Relaxed structures: Fm-3m NiSi2(110) on I4/mmm Ba2SnO4(001)

5 cells of NiSi2(110) on 6 of Ba2SnO4(001), with [1-11] along [2-10]; the film is strained by +3.4% and −2.5% in the plane and −0.3% along its normal. The learned potential PET-MAD placed the film on the substrate, for up to three pairs of terminations. DFT then relaxed up to 6 Å on each side of the interface, with the rest of the substrate held and the rest of the film rigid, and the same atoms of each slab alone.

The interface (36 Ba, 35 Ni, 72 O, 70 Si and 18 Sn atoms), relaxed in r2SCAN+rVV10:
231
Lattice="4.1438 8.2876 0 -8.2876 8.2876 0 0 0 46.08" pbc="T T F"
O -0.004 0.003 7.095
O -4.148 4.147 7.095
O -0.004 4.147 7.095
O -4.148 8.291 7.095
O -0.004 8.291 7.095
O -4.148 12.435 7.095
Ba -2.071 2.072 7.192
Ba -6.215 6.216 7.192
Ba -2.071 6.216 7.192
Ba 2.072 6.216 7.192
Ba -6.215 10.36 7.192
Ba -2.071 10.36 7.192
O -0.002 2.074 9.137
O -2.075 4.144 9.136
Sn -0.004 4.145 9.134
O 2.069 4.144 9.136
O -4.146 6.217 9.137
O -0.002 6.217 9.137
O -6.219 8.288 9.136
Sn -4.147 8.289 9.134
O -2.075 8.288 9.136
Sn -0.004 8.289 9.134
O 2.069 8.288 9.136
Sn 4.14 8.289 9.134
O -4.146 10.361 9.137
O -0.002 10.361 9.137
Sn -4.147 12.432 9.134
O -2.075 12.432 9.136
Sn -0.004 12.433 9.134
O -4.146 14.505 9.137
Ba -2.076 6.215 11.079
Ba 2.067 6.215 11.079
Ba -6.22 10.359 11.079
Ba -2.076 10.359 11.079
Ba 2.068 10.359 11.079
Ba -2.076 14.503 11.079
O -0.001 0.005 11.203
O -4.145 4.149 11.203
O -0.001 4.149 11.203
O -4.145 8.293 11.203
O -0.001 8.293 11.203
O -4.145 12.436 11.203
O -2.072 2.072 13.699
O -6.216 6.216 13.699
O -2.072 6.216 13.699
O 2.072 6.216 13.699
O -6.216 10.36 13.699
O -2.072 10.36 13.699
Ba 0 0 13.824
Ba -4.144 4.144 13.824
Ba 0 4.144 13.824
Ba -4.144 8.288 13.824
Ba 0 8.288 13.824
Ba -4.144 12.431 13.824
Sn -2.072 2.072 15.77
O 0 2.072 15.77
O -2.072 4.144 15.77
O 2.072 4.144 15.77
Sn -6.216 6.216 15.77
O -4.144 6.216 15.77
Sn -2.072 6.216 15.77
O 0 6.216 15.77
Sn 2.072 6.216 15.77
O -6.216 8.288 15.77
O -2.072 8.288 15.77
O 2.072 8.288 15.77
Sn -6.216 10.36 15.77
O -4.144 10.36 15.77
Sn -2.072 10.36 15.77
O 0 10.36 15.77
O -2.072 12.431 15.77
O -4.144 14.503 15.77
Ba 0 0 17.716
Ba -4.144 4.144 17.716
Ba 0 4.144 17.716
Ba -4.144 8.288 17.716
Ba 0 8.288 17.716
Ba -4.144 12.431 17.716
O -2.072 2.072 17.841
O -6.216 6.216 17.841
O -2.072 6.216 17.841
O 2.072 6.216 17.841
O -6.216 10.36 17.841
O -2.072 10.36 17.841
O -4.141 8.288 20.319
O 0.025 12.35 20.311
O -4.165 12.513 20.311
O 0.002 4.144 20.378
O 0.115 8.276 20.361
O 4.033 8.299 20.361
Ba -2.06 2.079 20.483
Ba -2.047 6.213 20.489
Ba 2.064 6.209 20.483
Ba -6.237 10.362 20.489
Ba -2.057 10.353 20.471
Ba -2.084 14.51 20.471
O -4.131 6.22 22.285
O -4.152 10.356 22.285
O -2.07 12.431 22.312
Sn -4.138 4.141 22.36
Sn 0.002 4.144 22.448
O 2.059 4.128 22.358
O -2.055 4.16 22.358
O -6.276 8.28 22.428
Sn -4.142 8.288 22.37
O -2.007 8.295 22.429
Sn 0.032 8.3 22.419
Sn 4.116 8.276 22.419
Sn -4.146 12.434 22.36
O -0.016 2.014 22.534
O 0.021 6.274 22.534
O 0.026 10.321 22.471
O -4.165 14.542 22.471
O 2.074 8.288 22.715
O -4.118 4.214 24.351
Ba -6.063 6.141 24.41
O -4.142 8.288 24.352
Ba -2.22 10.435 24.41
O -4.165 12.361 24.351
Ba -2.118 2.294 24.484
O 0.003 4.144 24.451
Ba 2.123 5.994 24.484
Ba -2.14 6.222 24.465
Ba -6.143 10.354 24.466
O -0.093 8.454 24.856
O -4.043 16.41 24.856
Si -0.153 8.556 26.538
Si -3.981 16.309 26.538
Si -0.935 1.836 27.595
Ni 0.007 4.145 27.575
Si -2.357 4.57 27.581
Si 0.949 6.455 27.595
Si -3.517 6.99 27.577
Ni -5.881 7.511 27.597
Ni -2.394 9.068 27.597
Si -4.756 9.59 27.577
Ni 0.827 10.657 27.607
Si -1.47 11.285 27.589
Si -5.916 12.008 27.58
Si -2.66 13.582 27.59
Ni -4.958 14.209 27.607
Si 0.645 2.905 29.379
Si -0.631 5.386 29.379
Si -5.215 6.283 29.414
Si 2.689 7.083 29.429
Si -1.851 7.873 29.437
Si -6.422 8.707 29.437
Si 1.469 9.496 29.429
Si -3.058 10.297 29.414
Si 0.23 11.933 29.419
Si -4.36 12.934 29.419
Ni -2.938 5.77 29.531
Ni -5.336 10.809 29.531
Ni -0.387 0.846 29.609
Ni 0.402 7.445 29.609
Ni -2.065 12.433 29.565
Ni 0.007 4.146 31.344
Si -1.043 2.063 31.377
Si -2.28 4.567 31.363
Si 1.058 6.229 31.377
Si -3.504 7.015 31.357
Ni -5.776 7.466 31.387
Si -0.215 8.687 31.376
Ni -2.497 9.113 31.387
Si -4.769 9.565 31.357
Ni 0.828 10.771 31.393
Si -1.449 11.2 31.375
Si -5.993 12.012 31.363
Si -2.68 13.667 31.375
Ni -4.957 14.096 31.393
Si -3.913 16.18 31.376
Ni -0.406 0.831 33.257
Si 0.62 2.919 33.257
Si -0.605 5.373 33.257
Ni -2.893 5.803 33.257
Si -5.182 6.234 33.257
Si 2.71 7.031 33.257
Ni 0.423 7.461 33.257
Si -1.866 7.892 33.257
Si -6.406 8.688 33.257
Si 1.449 9.549 33.257
Si -3.091 10.346 33.257
Ni -5.379 10.776 33.257
Si 0.224 12.004 33.257
Ni -2.064 12.433 33.257
Si -4.353 12.864 33.257
Si -1.028 2.076 35.126
Ni 0.008 4.147 35.132
Si -2.27 4.56 35.127
Si 1.045 6.218 35.127
Si -3.515 7.049 35.126
Ni -5.794 7.462 35.132
Si -0.2 8.706 35.126
Ni -2.479 9.119 35.132
Si -4.757 9.533 35.127
Ni 0.837 10.777 35.132
Si -1.442 11.19 35.127
Si -6.001 12.021 35.126
Si -2.686 13.679 35.126
Ni -4.965 14.092 35.132
Si -3.928 16.163 35.127
Ni -0.405 0.834 36.911
Ni -2.891 5.806 36.911
Ni 0.424 7.464 36.911
Ni -5.377 10.779 36.911
Ni -2.062 12.436 36.911
Si 0.626 2.914 37.068
Si -0.608 5.386 37.068
Si -5.175 6.229 37.068
Si 2.707 7.043 37.068
Si -1.86 7.887 37.068
Si -6.409 8.701 37.068
Si 1.455 9.545 37.068
Si -3.094 10.358 37.068
Si 0.221 12.016 37.068
Si -4.346 12.86 37.068
Ni 0.01 4.151 38.843
Ni -5.791 7.465 38.843
Ni -2.476 9.123 38.843
Ni 0.839 10.781 38.843
Ni -4.963 14.096 38.843
Si -0.973 1.973 38.954
Si -2.321 4.672 38.954
Si 0.994 6.329 38.954
Si -3.459 6.946 38.954
Si -0.144 8.603 38.954
Si -4.807 9.644 38.954
Si -1.492 11.302 38.954
Si -5.946 11.918 38.954
Si -2.631 13.576 38.954
Si -3.979 16.274 38.954

The strained slab of Fm-3m NiSi2(110) alone (35 Ni and 70 Si atoms), relaxed in r2SCAN+rVV10:
105
Lattice="4.1438 8.2876 0 -8.2876 8.2876 0 0 0 25.6" pbc="T T F"
Si -0.984 1.954 7.097
Si -2.311 4.679 7.097
Si 1.003 6.336 7.097
Si -3.471 6.926 7.097
Si -0.155 8.584 7.097
Si -4.798 9.651 7.097
Si -1.483 11.309 7.097
Si -5.956 11.899 7.097
Si -2.641 13.556 7.097
Si -3.969 16.281 7.097
Ni 0.01 4.145 7.175
Ni -5.792 7.46 7.174
Ni -2.476 9.117 7.174
Ni 0.839 10.775 7.174
Ni -4.963 14.09 7.174
Si 0.63 2.928 8.97
Si -0.61 5.361 8.97
Si -5.172 6.244 8.97
Si 2.705 7.019 8.97
Si -1.857 7.901 8.97
Si -6.412 8.676 8.97
Si 1.458 9.559 8.97
Si -3.097 10.334 8.97
Si 0.218 11.991 8.97
Si -4.343 12.873 8.97
Ni -0.405 0.83 9.119
Ni -2.891 5.802 9.119
Ni 0.424 7.46 9.119
Ni -5.377 10.775 9.119
Ni -2.062 12.432 9.119
Si -1.025 2.057 10.925
Ni 0.009 4.144 10.914
Si -2.272 4.574 10.924
Si 1.043 6.232 10.924
Si -3.511 7.029 10.925
Ni -5.792 7.459 10.914
Si -0.196 8.687 10.925
Ni -2.477 9.117 10.914
Si -4.759 9.547 10.924
Ni 0.838 10.774 10.914
Si -1.443 11.204 10.924
Si -5.997 12.002 10.925
Si -2.682 13.659 10.925
Ni -4.963 14.089 10.914
Si -3.93 16.177 10.924
Ni -0.406 0.828 12.803
Si 0.621 2.917 12.803
Si -0.604 5.371 12.804
Ni -2.892 5.801 12.803
Si -5.181 6.232 12.803
Si 2.711 7.029 12.804
Ni 0.423 7.458 12.803
Si -1.866 7.889 12.803
Si -6.406 8.686 12.804
Si 1.449 9.547 12.803
Si -3.091 10.344 12.804
Ni -5.378 10.774 12.803
Si 0.224 12.001 12.804
Ni -2.063 12.431 12.803
Si -4.352 12.862 12.803
Si -1.028 2.074 14.673
Ni 0.008 4.145 14.679
Si -2.27 4.558 14.674
Si 1.045 6.216 14.674
Si -3.514 7.047 14.673
Ni -5.793 7.46 14.679
Si -0.199 8.704 14.673
Ni -2.478 9.117 14.679
Si -4.756 9.53 14.674
Ni 0.837 10.775 14.679
Si -1.441 11.188 14.674
Si -6 12.019 14.673
Si -2.685 13.677 14.673
Ni -4.964 14.09 14.679
Si -3.927 16.161 14.674
Ni -0.404 0.832 16.458
Ni -2.89 5.804 16.458
Ni 0.425 7.462 16.458
Ni -5.377 10.777 16.458
Ni -2.061 12.434 16.458
Si 0.627 2.912 16.614
Si -0.607 5.384 16.615
Si -5.174 6.227 16.614
Si 2.708 7.041 16.615
Si -1.859 7.885 16.614
Si -6.408 8.699 16.615
Si 1.456 9.543 16.614
Si -3.093 10.356 16.615
Si 0.222 12.014 16.615
Si -4.345 12.857 16.614
Ni 0.011 4.148 18.389
Ni -5.79 7.463 18.389
Ni -2.476 9.121 18.389
Ni 0.84 10.778 18.389
Ni -4.962 14.094 18.389
Si -0.972 1.971 18.5
Si -2.32 4.67 18.5
Si 0.995 6.327 18.5
Si -3.459 6.944 18.5
Si -0.143 8.601 18.5
Si -4.807 9.642 18.5
Si -1.492 11.3 18.5
Si -5.945 11.916 18.5
Si -2.63 13.574 18.5
Si -3.978 16.272 18.5
